Relaxed structures from a DFT study of interstitial H in amorphous In-Ga oxide (In:Ga = 3:1)

They can include metastable forms and reference structures, such as a clean host or a free molecule. Learned potentials proposed many of the starting structures, and made any amorphous part.

A periodic cell (Ga18HIn54O108, charge +1), relaxed in r2SCAN:
181
Lattice="13.2629 0 0 0 13.2629 0 0 0 13.2629" pbc="T T T"
Ga 2.171 3.347 0.002
O 8.543 6.054 0.001
O 4.28 10.042 0.114
O 1.484 1.351 0.219
H 7.139 8.157 0.244
O 9.022 1.002 0.471
Ga 7.268 1.467 0.542
O 5.213 7.568 0.49
O 10.644 8.751 0.474
O 7.653 8.826 0.731
O 4.056 12.664 0.805
O 0.711 4.188 0.941
O 12.269 11.731 0.963
In 7.404 4.765 1.114
In 12.012 4.992 1.123
O 0.929 9.27 1.123
In 2.501 10.78 1.123
O 9.4 11.279 1.103
In 10.324 2.239 1.469
In 4.027 6.091 1.477
In 9.25 7.511 1.534
O 2.032 6.748 1.61
O 6.336 11.316 1.641
O 2.959 2.874 1.726
O 5.52 4.716 1.847
In 5.344 9.316 1.822
In 11.166 10.185 1.946
O 6.473 1.378 2.217
O 10.673 6.153 2.173
O 8.663 3.508 2.262
O 1.489 12.192 2.313
In 1.713 1.271 2.401
O 11.66 3.403 2.383
In 5.223 12.935 2.59
In 8.1 10.757 2.702
In 4.687 3.084 2.809
In 1.438 4.65 2.817
O 7.916 6.313 2.756
In 0.557 7.879 2.757
O 9.537 9.175 3.026
O 3.569 10.218 3.001
Ga 12.992 12.253 3.033
O 13.042 0.823 3.106
O 4.624 7.602 3.131
O 3.467 0.539 3.431
O 9.993 1.387 3.393
O 11.243 11.768 3.396
O 3.403 4.867 3.527
O 0.002 6.006 3.538
O 12.368 9.217 3.491
In 9.607 5.085 3.592
O 6.653 9.351 3.571
In 7.912 2.184 3.891
O 1.011 3.023 4.045
In 6.564 7.178 4.022
In 2.663 11.923 4.109
Ga 10.055 12.955 4.141
In 12.134 2.366 4.225
Ga 3.485 8.616 4.228
O 8.45 12.103 4.195
O 1.661 8.592 4.375
O 5.641 12.044 4.442
O 5.779 2.591 4.465
O 0.542 11.589 4.723
In 10.696 8.843 4.793
O 11.063 4.145 4.887
O 8.356 3.998 5.004
O 10.061 6.785 5.032
Ga 5.954 10.317 5.036
O 5.787 5.468 5.072
Ga 3.951 5.338 5.204
Ga 0.265 9.759 5.266
In 12.223 5.854 5.464
O 4.46 9.401 5.601
O 10.947 0.19 5.681
O 8.278 1.17 5.673
O 3.467 7.033 5.755
O 12.686 7.862 5.898
O 6.974 7.717 5.994
In 7.089 12.753 5.978
O 2.73 1.488 6.069
In 1.447 3.161 6.124
Ga 6.967 4.553 6.119
O 11.88 10.325 6.078
O 3.001 11.858 6.083
In 4.754 2.008 6.162
O 12.678 2.442 6.302
O 3.59 3.996 6.425
O 0.91 5.277 6.523
In 1.463 7.406 6.516
O 9.495 9.244 6.484
O 6.939 10.685 6.519
In 9.911 3.998 6.653
In 12.346 12.283 6.734
In 8.865 7.183 6.764
O 1.389 9.492 6.826
O 5.47 0.31 7.022
In 5.144 7.813 7.002
Ga 2.437 0.038 7.06
Ga 9.677 0.665 7.051
O 6.248 3.281 7.264
O 11.215 5.452 7.333
O 8.222 5.212 7.358
Ga 8.535 10.525 7.55
O 8.651 12.442 7.479
In 3.075 10.411 7.571
O 0.671 0.109 7.697
O 9.443 2.39 7.857
In 11.452 9.373 7.951
O 5.319 6.087 8.125
O 11.193 0.273 8.255
In 12.617 1.916 8.298
O 1.224 3.109 8.327
O 4.664 9.347 8.349
In 4.548 4.108 8.379
Ga 1.269 5.093 8.493
O 1.953 6.89 8.482
O 10.031 7.565 8.486
O 12.549 11.152 8.641
O 3.08 12.421 8.593
O 4.057 2.049 8.838
O 7.522 9.106 8.798
In 7.679 2.995 8.904
Ga 11.573 6.366 8.909
O 9.867 10.445 8.938
O 12.558 7.976 9.015
In 4.975 0.103 9.053
O 6.401 11.815 9.342
O 12.95 5.128 9.392
Ga 6.04 10.024 9.43
In 0.984 12.175 9.526
O 1.972 10.204 9.574
O 2.925 4.619 9.692
Ga 8.832 8.196 9.737
O 6.699 1.345 9.868
In 1.175 8.211 9.938
In 10.943 12.049 9.867
O 6.042 4.036 10.027
In 6.186 6.132 9.983
In 2.409 2.522 10.058
O 12.174 2.229 10.298
O 8.084 6.555 10.31
O 1.714 0.639 10.65
O 8.931 3.484 10.555
O 11.054 6.207 10.749
In 7.641 12.908 10.718
O 9.638 0.199 10.953
O 5.281 9.543 11.044
O 4.596 6.649 11.139
O 12.774 12.553 11.05
In 3.287 10.535 11.173
O 4.338 12.372 11.194
In 10.367 2.21 11.314
Ga 3.057 5.618 11.273
O 1.365 6.388 11.284
O 9.55 8.586 11.321
In 12.878 4.896 11.448
In 5.728 2.478 11.483
In 9.342 5.283 11.533
O 1.087 3.334 11.642
O 13.208 8.988 11.658
O 2.733 8.55 11.783
In 0.044 1.294 11.887
O 3.708 2.262 11.892
In 11.427 7.94 11.943
O 10.783 11.08 11.88
O 7.492 11.229 11.932
Ga 4.556 8.236 12.168
In 3.014 0.273 12.434
In 13.02 10.937 12.444
O 6.428 0.517 12.459
O 11.035 4.076 12.527
O 1.847 11.5 12.469
In 9.011 10.038 12.655
In 5.668 11.731 12.868
O 11.481 1.297 12.99
O 6.981 3.14 13.037
O 3.273 4.904 12.959
O 12.621 6.512 13.047
In 1.231 7.634 13.046
In 10.446 12.724 13.172

A periodic cell (Ga18HIn54O108, charge +1), relaxed in HSE06:
181
Lattice="13.2629 0 0 0 13.2629 0 0 0 13.2629" pbc="T T T"
Ga 2.145 3.352 0.037
O 4.234 10.078 0.124
O 1.485 1.338 0.213
H 7.116 8.186 0.275
O 9.042 1.011 0.418
Ga 7.283 1.449 0.54
O 5.201 7.623 0.497
O 10.651 8.749 0.461
O 7.703 8.817 0.721
O 12.219 11.7 0.84
O 4.048 12.712 0.816
O 0.713 4.201 0.98
In 7.417 4.749 1.111
In 11.994 4.953 1.094
O 0.921 9.227 1.135
In 2.438 10.759 1.128
O 9.396 11.274 1.071
In 10.31 2.202 1.487
In 4.028 6.127 1.456
In 9.27 7.502 1.514
O 2.036 6.745 1.622
O 6.314 11.305 1.635
O 2.96 2.827 1.748
O 5.521 4.754 1.818
In 5.293 9.351 1.834
In 11.193 10.206 1.915
O 10.659 6.105 2.141
O 6.546 1.318 2.228
In 1.771 1.167 2.349
O 8.669 3.507 2.258
O 11.674 3.355 2.354
O 1.438 12.118 2.378
In 5.231 12.946 2.591
In 8.1 10.735 2.652
In 4.657 3.182 2.823
In 1.429 4.696 2.839
O 7.931 6.318 2.756
In 0.56 7.905 2.785
O 9.562 9.186 2.989
O 3.556 10.203 2.992
O 4.622 7.597 3.131
O 13.158 0.842 3.227
Ga 13.027 12.278 3.246
O 11.273 11.808 3.349
O 3.447 0.446 3.443
O 9.964 1.354 3.374
O 3.403 4.885 3.535
O 12.36 9.239 3.497
O 6.655 9.339 3.539
In 9.602 5.095 3.594
O 0.007 6.049 3.557
In 7.908 2.175 3.867
In 6.559 7.177 3.999
O 0.993 3.153 4.127
In 2.692 11.856 4.134
Ga 10.034 12.939 4.135
In 12.208 2.441 4.223
Ga 3.493 8.594 4.244
O 8.475 12.017 4.185
O 5.744 2.575 4.423
O 1.677 8.631 4.372
O 5.657 12.028 4.426
In 10.677 8.894 4.768
O 0.555 11.577 4.848
O 11.072 4.176 4.878
O 8.361 3.982 4.986
O 10.105 6.823 5.018
Ga 5.984 10.302 5.015
O 5.797 5.46 5.054
Ga 3.965 5.344 5.215
Ga 0.275 9.707 5.333
In 12.233 5.885 5.467
O 8.278 1.122 5.609
O 4.496 9.382 5.577
O 10.932 0.126 5.682
O 3.475 7.032 5.768
O 12.773 7.858 5.904
O 6.972 7.704 5.969
In 7.078 12.741 5.959
O 2.738 1.512 6.097
Ga 6.989 4.565 6.107
O 11.88 10.292 6.103
O 3.025 11.849 6.101
In 4.758 2.032 6.151
In 1.447 3.177 6.17
O 12.67 2.449 6.32
O 3.612 4.006 6.436
O 9.477 9.257 6.455
O 6.939 10.685 6.51
In 9.923 4.018 6.643
O 0.925 5.283 6.576
In 1.498 7.388 6.571
In 8.88 7.211 6.726
In 12.338 12.265 6.75
O 1.444 9.467 6.856
Ga 2.433 0.038 7.046
O 5.488 0.349 7.005
Ga 9.666 0.658 7.025
In 5.168 7.825 7.001
O 6.265 3.305 7.262
O 8.254 5.255 7.298
O 11.228 5.465 7.325
Ga 8.535 10.538 7.532
O 8.623 12.456 7.464
In 3.081 10.429 7.612
O 0.671 0.102 7.69
O 9.401 2.399 7.797
In 11.44 9.387 7.979
O 5.312 6.105 8.143
O 11.183 0.286 8.236
In 12.625 1.899 8.297
O 4.681 9.363 8.327
O 1.22 3.108 8.359
In 4.559 4.112 8.384
Ga 1.266 5.095 8.528
O 1.951 6.892 8.537
O 10.018 7.584 8.468
O 12.55 11.165 8.637
O 3.083 12.442 8.59
O 4.064 2.063 8.849
O 7.523 9.132 8.825
In 7.675 2.959 8.909
Ga 11.568 6.38 8.904
O 9.876 10.485 8.892
In 4.981 0.124 9.022
O 12.555 7.985 9.005
O 12.941 5.144 9.408
Ga 6.031 10.038 9.443
O 6.37 11.834 9.363
In 0.986 12.19 9.517
O 1.966 10.221 9.607
O 2.935 4.613 9.706
Ga 8.813 8.169 9.734
In 10.922 12.081 9.839
O 6.689 1.344 9.88
O 6.052 4.027 10.026
In 6.169 6.118 9.998
In 1.16 8.218 9.958
In 2.42 2.522 10.074
O 12.173 2.206 10.284
O 8.062 6.543 10.313
O 8.945 3.472 10.54
O 1.71 0.645 10.656
O 11.027 6.222 10.734
In 7.62 12.904 10.741
O 9.607 0.221 10.901
O 5.237 9.536 11.032
O 12.769 12.56 11.012
O 4.602 6.625 11.178
In 3.26 10.534 11.221
O 4.313 12.354 11.221
In 10.373 2.195 11.304
Ga 3.051 5.606 11.291
O 1.366 6.381 11.302
O 9.551 8.597 11.298
In 12.878 4.897 11.444
In 5.731 2.475 11.49
In 9.342 5.268 11.513
O 1.082 3.332 11.665
O 13.186 8.972 11.655
O 2.715 8.539 11.806
O 10.73 11.106 11.808
In 0.042 1.291 11.876
O 3.721 2.251 11.878
In 11.409 7.925 11.946
O 7.453 11.22 11.938
Ga 4.539 8.236 12.159
In 3.019 0.279 12.425
In 12.986 10.934 12.365
O 6.43 0.513 12.461
O 11.062 4.077 12.489
O 1.81 11.494 12.489
In 9.001 10.044 12.625
In 5.64 11.746 12.88
O 11.484 1.289 12.964
O 3.26 4.893 12.979
O 12.609 6.488 13.034
O 6.962 3.123 13.054
In 1.211 7.609 13.061
In 10.466 12.709 13.153
O 8.56 6.014 13.254

A periodic cell (Ga18HIn54O108, charge -1), relaxed in r2SCAN:
181
Lattice="13.2629 0 0 0 13.2629 0 0 0 13.2629" pbc="T T T"
Ga 2.06 3.344 0.04
O 1.469 1.384 0.198
O 9.053 1.15 0.317
O 5.1 7.515 0.45
Ga 7.281 1.537 0.53
O 10.611 8.768 0.476
O 4.02 12.688 0.798
O 0.612 4.158 0.972
O 7.697 9.081 0.963
O 12.314 11.714 0.989
In 7.34 4.799 1.119
O 1.068 9.287 1.099
In 2.62 10.824 1.1
O 9.438 11.37 1.079
In 11.979 5.087 1.178
In 10.317 2.295 1.454
In 3.988 6.077 1.475
In 9.108 7.569 1.494
O 1.986 6.705 1.614
In 5.593 9.236 1.586
O 6.323 11.411 1.618
O 2.888 2.895 1.771
O 5.461 4.686 1.887
In 11.145 10.195 1.944
O 10.567 6.218 2.145
O 6.512 1.389 2.213
O 8.625 3.529 2.246
O 1.517 12.231 2.284
In 1.693 1.258 2.396
O 11.599 3.472 2.416
In 8.097 10.697 2.607
In 5.244 12.959 2.595
In 0.581 7.898 2.735
In 1.404 4.648 2.823
O 7.854 6.316 2.759
In 4.606 3.083 2.893
O 3.599 10.299 2.958
Ga 13 12.246 2.984
O 13.018 0.828 3.083
O 4.605 7.6 3.084
O 9.588 9.193 3.07
O 3.48 0.586 3.406
O 9.981 1.385 3.352
O 11.254 11.773 3.401
O 13.2 6.014 3.478
O 12.417 9.244 3.459
O 6.613 9.356 3.542
O 3.349 4.84 3.6
In 9.576 5.116 3.583
In 7.88 2.196 3.873
In 6.502 7.193 4.013
O 0.958 3.033 4.064
Ga 3.523 8.72 4.104
In 2.692 11.958 4.094
O 8.401 12.11 4.094
Ga 10.016 12.942 4.096
In 12.095 2.368 4.215
O 1.71 8.598 4.341
O 5.736 2.544 4.506
O 5.575 12.074 4.46
O 0.571 11.598 4.678
In 10.745 8.857 4.791
O 11.045 4.166 4.885
O 8.34 3.999 4.981
O 10.088 6.801 5.045
Ga 5.945 10.335 4.985
O 5.765 5.461 5.076
Ga 0.321 9.776 5.248
Ga 3.931 5.326 5.261
In 12.22 5.866 5.455
O 8.264 1.164 5.64
O 4.46 9.401 5.555
O 10.899 0.173 5.656
O 3.482 7.011 5.811
O 12.741 7.861 5.852
O 6.981 7.715 5.965
In 7.066 12.758 5.955
O 2.73 1.494 6.061
In 1.423 3.148 6.13
Ga 6.979 4.587 6.115
O 11.935 10.319 6.07
O 2.993 11.852 6.076
In 4.755 2.045 6.289
O 12.637 2.432 6.294
O 6.967 10.692 6.44
O 3.59 4.004 6.507
O 0.91 5.268 6.511
In 1.5 7.412 6.503
O 9.536 9.284 6.48
In 9.915 4.031 6.651
In 12.318 12.296 6.713
In 8.869 7.245 6.763
O 1.437 9.498 6.805
Ga 2.431 0.035 7.042
Ga 9.644 0.677 7.034
In 5.156 7.809 6.982
O 5.47 0.298 7.055
O 6.276 3.331 7.285
O 8.259 5.26 7.304
O 11.251 5.456 7.344
O 8.611 12.468 7.482
In 3.122 10.411 7.58
Ga 8.505 10.534 7.565
O 0.656 0.118 7.662
O 9.428 2.413 7.836
In 11.436 9.394 7.957
O 11.171 0.28 8.233
O 5.379 6.145 8.184
In 12.566 1.928 8.296
O 1.172 3.085 8.317
O 4.695 9.312 8.334
In 4.604 4.204 8.451
Ga 1.25 5.087 8.485
O 1.939 6.88 8.476
O 10.073 7.604 8.482
O 12.543 11.176 8.619
O 3.07 12.432 8.583
O 7.606 9.12 8.694
O 4.103 2.078 8.795
In 7.688 3.054 8.932
Ga 11.585 6.392 8.919
O 9.885 10.51 8.918
O 12.58 8.002 9.008
In 4.992 0.06 9.09
O 6.434 11.722 9.336
O 12.944 5.132 9.407
Ga 6.073 9.862 9.548
In 0.969 12.189 9.488
O 1.924 10.23 9.557
O 2.864 4.597 9.667
Ga 8.802 8.14 9.741
O 6.727 1.347 9.847
In 1.202 8.217 9.927
In 10.953 12.053 9.873
In 2.425 2.509 10.002
O 6.091 4.11 10.05
In 6.195 6.35 10.091
O 8.205 6.404 10.132
O 12.108 2.217 10.298
O 1.69 0.661 10.618
O 8.942 3.465 10.588
H 4.836 10.297 10.597
In 7.657 12.873 10.65
O 11.081 6.232 10.778
O 6.101 8.433 10.846
O 9.647 0.171 10.961
O 12.784 12.552 11.047
O 4.513 6.399 11.239
In 3.227 10.612 11.174
O 4.338 12.56 11.177
Ga 2.961 5.497 11.314
O 1.332 6.394 11.295
O 9.522 8.596 11.315
In 10.329 2.192 11.39
In 5.741 2.51 11.441
In 12.844 4.929 11.478
In 9.342 5.288 11.537
O 1.055 3.354 11.624
O 2.831 8.545 11.68
O 13.237 8.997 11.67
In 0.035 1.318 11.843
O 3.714 2.311 11.828
O 10.799 11.056 11.889
O 7.436 11.213 11.893
In 11.417 7.985 11.96
Ga 4.668 8.121 12.023
In 3.018 0.357 12.421
O 6.469 0.568 12.449
In 13.032 10.944 12.453
O 1.856 11.539 12.478
O 11.017 4.091 12.568
In 8.929 10.02 12.688
In 5.673 11.854 12.86
O 11.527 1.284 13.01
O 6.928 3.193 13.035
O 3.148 4.859 13.031
In 1.291 7.661 13.022
O 12.63 6.568 13.085
In 10.459 12.735 13.139
O 8.489 6.06 13.242
O 4.438 10.066 13.189

A periodic cell (Ga18HIn54O108, charge -1), relaxed in HSE06:
181
Lattice="13.2629 0 0 0 13.2629 0 0 0 13.2629" pbc="T T T"
Ga 2.028 3.35 0.078
O 1.473 1.378 0.187
O 9.056 1.102 0.369
O 5.077 7.544 0.431
Ga 7.285 1.502 0.545
O 10.61 8.763 0.466
O 4.001 12.71 0.8
O 7.709 9.065 0.941
O 12.269 11.704 0.899
O 0.616 4.178 1.016
In 7.356 4.778 1.121
In 11.955 5.054 1.139
O 1.077 9.261 1.104
In 2.6 10.815 1.097
O 9.439 11.354 1.051
In 10.291 2.254 1.495
In 3.988 6.103 1.451
In 9.12 7.563 1.483
O 1.992 6.708 1.616
In 5.616 9.243 1.55
O 6.315 11.403 1.607
O 2.887 2.845 1.798
O 5.461 4.712 1.854
In 11.165 10.21 1.917
O 10.55 6.174 2.116
O 6.539 1.344 2.231
In 1.75 1.155 2.34
O 8.619 3.515 2.263
O 1.471 12.169 2.307
O 11.603 3.44 2.379
In 8.108 10.696 2.574
In 5.241 12.945 2.6
O 7.864 6.32 2.76
In 0.596 7.921 2.753
In 4.592 3.158 2.894
In 1.393 4.688 2.853
O 3.599 10.306 2.945
O 9.607 9.208 3.039
O 4.615 7.595 3.07
Ga 13.026 12.263 3.125
O 13.123 0.842 3.182
O 3.457 0.482 3.42
O 10.016 1.388 3.396
O 11.273 11.804 3.364
O 13.213 6.06 3.499
O 6.629 9.346 3.507
O 12.409 9.253 3.455
O 3.349 4.855 3.604
In 9.573 5.129 3.59
In 7.864 2.196 3.88
In 6.499 7.195 3.999
O 0.918 3.161 4.146
Ga 3.544 8.729 4.077
In 2.69 11.893 4.112
O 8.426 12.07 4.072
Ga 10.012 12.937 4.105
In 12.139 2.426 4.207
O 1.738 8.632 4.328
O 5.699 2.543 4.481
O 5.612 12.061 4.45
O 0.584 11.569 4.747
In 10.735 8.902 4.769
O 11.05 4.203 4.877
O 8.343 3.994 4.976
O 10.126 6.842 5.031
Ga 5.979 10.321 4.961
O 5.776 5.458 5.065
Ga 3.945 5.325 5.269
Ga 0.335 9.728 5.296
In 12.234 5.897 5.454
O 4.503 9.374 5.515
O 8.254 1.127 5.602
O 10.872 0.093 5.689
O 3.492 6.998 5.836
O 12.825 7.861 5.85
O 6.982 7.704 5.949
In 7.045 12.752 5.961
O 2.724 1.516 6.087
Ga 6.996 4.604 6.116
O 11.944 10.293 6.092
O 3.013 11.846 6.089
In 1.407 3.16 6.171
In 4.749 2.065 6.284
O 12.608 2.435 6.31
O 6.98 10.692 6.426
O 3.61 4.008 6.515
In 1.536 7.397 6.547
O 9.533 9.297 6.461
In 9.931 4.048 6.645
O 0.921 5.274 6.561
In 8.886 7.27 6.729
In 12.303 12.273 6.745
O 1.485 9.477 6.824
Ga 2.425 0.034 7.026
Ga 9.629 0.667 7.032
In 5.166 7.814 6.971
O 5.471 0.331 7.054
O 6.291 3.35 7.285
O 8.29 5.299 7.259
O 11.261 5.475 7.333
O 8.575 12.483 7.491
In 3.12 10.43 7.614
Ga 8.508 10.545 7.555
O 0.65 0.104 7.653
O 9.393 2.424 7.791
In 11.426 9.406 7.976
O 11.157 0.29 8.242
O 5.37 6.153 8.188
In 12.571 1.908 8.293
O 1.161 3.08 8.342
O 4.706 9.33 8.3
In 4.611 4.204 8.456
Ga 1.246 5.092 8.512
O 1.931 6.889 8.523
O 10.06 7.618 8.468
O 12.541 11.187 8.627
O 3.061 12.45 8.58
O 7.616 9.152 8.709
O 4.103 2.089 8.799
In 7.68 3.021 8.937
Ga 11.58 6.409 8.912
O 9.899 10.545 8.881
O 12.574 8.016 9.002
In 4.985 0.074 9.083
O 12.935 5.151 9.419
O 6.403 11.739 9.357
Ga 6.063 9.872 9.535
In 0.967 12.203 9.485
O 1.912 10.247 9.578
O 2.864 4.59 9.675
Ga 8.793 8.132 9.737
O 6.718 1.345 9.865
In 1.186 8.229 9.943
In 10.938 12.076 9.868
In 2.433 2.509 10.009
O 6.098 4.1 10.047
In 6.18 6.344 10.087
O 8.183 6.412 10.148
O 12.115 2.2 10.283
O 1.683 0.672 10.622
O 8.953 3.459 10.575
H 4.806 10.281 10.596
In 7.637 12.87 10.672
O 11.059 6.252 10.763
O 6.059 8.423 10.811
O 9.618 0.193 10.942
O 12.784 12.56 11.028
In 3.213 10.61 11.195
O 4.324 12.55 11.181
Ga 2.954 5.477 11.329
O 1.338 6.389 11.317
O 4.512 6.37 11.254
O 9.523 8.612 11.298
In 10.345 2.191 11.364
In 5.755 2.511 11.453
In 12.844 4.941 11.469
In 9.341 5.284 11.518
O 1.047 3.358 11.649
O 2.815 8.541 11.682
O 13.215 8.99 11.673
In 0.03 1.322 11.837
O 3.738 2.294 11.8
O 10.764 11.079 11.839
O 7.413 11.21 11.902
In 11.402 7.977 11.963
Ga 4.643 8.107 11.994
In 3.025 0.365 12.403
In 13.016 10.947 12.405
O 6.469 0.556 12.456
O 11.042 4.106 12.521
O 1.84 11.528 12.484
In 8.925 10.026 12.669
In 5.65 11.857 12.862
O 11.51 1.29 12.981
O 3.144 4.835 13.045
In 1.271 7.65 13.031
O 6.933 3.162 13.057
O 12.617 6.552 13.071
In 10.478 12.723 13.133
O 8.501 6.024 13.239
O 4.412 10.09 13.202

A periodic cell (Ga18In54O108), relaxed in r2SCAN:
180
Lattice="13.2629 0 0 0 13.2629 0 0 0 13.2629" pbc="T T T"
Ga 2.045 3.322 0.049
O 1.507 1.357 0.184
O 9.048 1.124 0.294
Ga 7.275 1.502 0.514
O 5.078 7.515 0.501
O 10.619 8.749 0.469
O 4.037 12.628 0.774
O 0.601 4.148 0.959
O 7.693 9.059 0.968
O 12.32 11.693 0.989
In 7.347 4.774 1.123
In 11.953 5.048 1.146
O 1.081 9.248 1.107
In 2.602 10.799 1.107
O 9.443 11.353 1.086
In 10.315 2.259 1.449
In 3.99 6.04 1.511
In 9.113 7.547 1.495
O 1.986 6.666 1.607
In 5.579 9.219 1.636
O 6.311 11.353 1.629
O 2.868 2.896 1.787
O 5.467 4.65 1.884
In 11.157 10.173 1.945
O 10.583 6.203 2.141
O 6.524 1.346 2.2
O 8.632 3.505 2.239
O 1.523 12.211 2.283
In 1.693 1.237 2.385
O 11.588 3.451 2.41
In 8.112 10.661 2.615
In 5.251 12.934 2.587
In 0.597 7.871 2.748
In 1.393 4.628 2.82
O 7.863 6.292 2.762
In 4.596 3.061 2.898
O 3.62 10.253 2.941
Ga 13 12.234 2.98
O 13.018 0.816 3.066
O 4.617 7.575 3.122
O 9.604 9.161 3.063
O 9.971 1.351 3.338
O 3.492 0.57 3.38
O 11.259 11.75 3.401
O 13.223 6.006 3.517
O 12.435 9.227 3.466
O 3.35 4.842 3.595
In 9.595 5.088 3.574
O 6.629 9.332 3.57
In 7.889 2.173 3.861
In 6.525 7.171 4.032
O 0.955 3.021 4.066
Ga 3.529 8.68 4.144
In 2.705 11.941 4.079
O 8.411 12.071 4.109
Ga 10.022 12.917 4.096
In 12.103 2.35 4.214
O 1.711 8.594 4.356
O 5.749 2.527 4.495
O 5.58 12.05 4.452
O 0.579 11.596 4.672
In 10.762 8.814 4.783
O 11.056 4.143 4.882
O 8.354 3.976 4.975
O 10.085 6.766 5.048
Ga 5.956 10.32 5
O 5.773 5.444 5.075
Ga 0.318 9.781 5.235
Ga 3.937 5.338 5.254
In 12.226 5.842 5.47
O 10.909 0.169 5.648
O 8.277 1.149 5.635
O 4.449 9.422 5.589
O 3.487 7.03 5.801
O 12.713 7.851 5.886
In 7.083 12.742 5.934
O 2.736 1.505 6.035
O 6.959 7.712 5.992
In 1.426 3.154 6.128
Ga 6.991 4.559 6.096
O 11.934 10.32 6.058
O 2.993 11.873 6.06
In 4.758 2.048 6.278
O 12.647 2.424 6.297
O 9.537 9.253 6.447
O 3.597 4.019 6.503
O 0.92 5.269 6.521
In 1.49 7.41 6.507
O 6.96 10.682 6.47
In 9.921 4.007 6.643
In 12.327 12.292 6.709
In 8.86 7.222 6.756
O 1.423 9.499 6.809
Ga 2.425 0.055 7.024
O 5.49 0.294 7.02
Ga 9.653 0.663 7.03
In 5.135 7.846 7.008
O 6.273 3.328 7.28
O 8.256 5.233 7.309
O 11.268 5.409 7.355
Ga 8.559 10.518 7.513
O 8.623 12.446 7.479
In 3.106 10.436 7.553
O 0.661 0.119 7.661
O 9.432 2.395 7.836
In 11.488 9.365 7.929
O 11.18 0.263 8.229
O 5.336 6.192 8.214
In 12.574 1.922 8.295
O 1.193 3.083 8.321
In 4.614 4.214 8.437
O 4.675 9.387 8.389
Ga 1.277 5.078 8.491
O 1.967 6.875 8.475
O 10.091 7.577 8.455
O 12.569 11.157 8.614
O 3.081 12.453 8.563
O 7.632 9.104 8.669
O 4.106 2.072 8.754
In 7.696 3.062 8.913
Ga 11.597 6.365 8.914
O 9.917 10.465 8.891
In 4.999 0.078 9.035
O 12.591 7.978 9.02
O 12.976 5.137 9.419
O 6.382 11.728 9.384
Ga 6.141 9.905 9.456
In 0.984 12.181 9.479
O 1.971 10.221 9.556
O 2.9 4.587 9.686
Ga 8.864 8.168 9.713
O 6.722 1.338 9.83
In 1.212 8.192 9.929
In 10.96 12.031 9.858
In 2.444 2.488 9.998
O 6.099 4.134 10.035
In 6.168 6.4 10.094
O 8.159 6.484 10.174
O 12.13 2.212 10.298
O 1.726 0.624 10.622
O 8.938 3.461 10.579
In 7.661 12.891 10.676
O 11.063 6.21 10.76
O 5.894 8.677 10.829
O 9.658 0.166 10.94
O 12.794 12.543 11.032
In 3.209 10.546 11.208
O 4.346 12.295 11.158
Ga 3.004 5.481 11.332
O 1.372 6.37 11.315
O 4.553 6.423 11.307
O 9.543 8.605 11.304
In 10.342 2.187 11.376
In 5.771 2.53 11.422
In 12.855 4.895 11.473
In 9.323 5.287 11.522
O 1.077 3.322 11.618
O 2.812 8.535 11.642
O 13.244 8.977 11.671
In 0.052 1.291 11.842
O 3.77 2.192 11.764
In 11.422 7.96 11.948
O 10.807 11.052 11.882
O 7.48 11.208 11.889
Ga 4.634 8.149 12.097
In 3.042 0.281 12.393
O 6.447 0.531 12.43
In 13.015 10.932 12.439
O 11.018 4.074 12.547
O 1.839 11.512 12.495
In 8.95 10.001 12.703
In 5.715 11.794 12.872
O 11.533 1.269 13.003
O 6.942 3.166 13.029
O 3.192 4.79 13.024
In 1.264 7.627 13.029
O 12.621 6.533 13.059
O 4.441 10.021 13.104
In 10.461 12.722 13.138
O 8.487 6.041 13.241
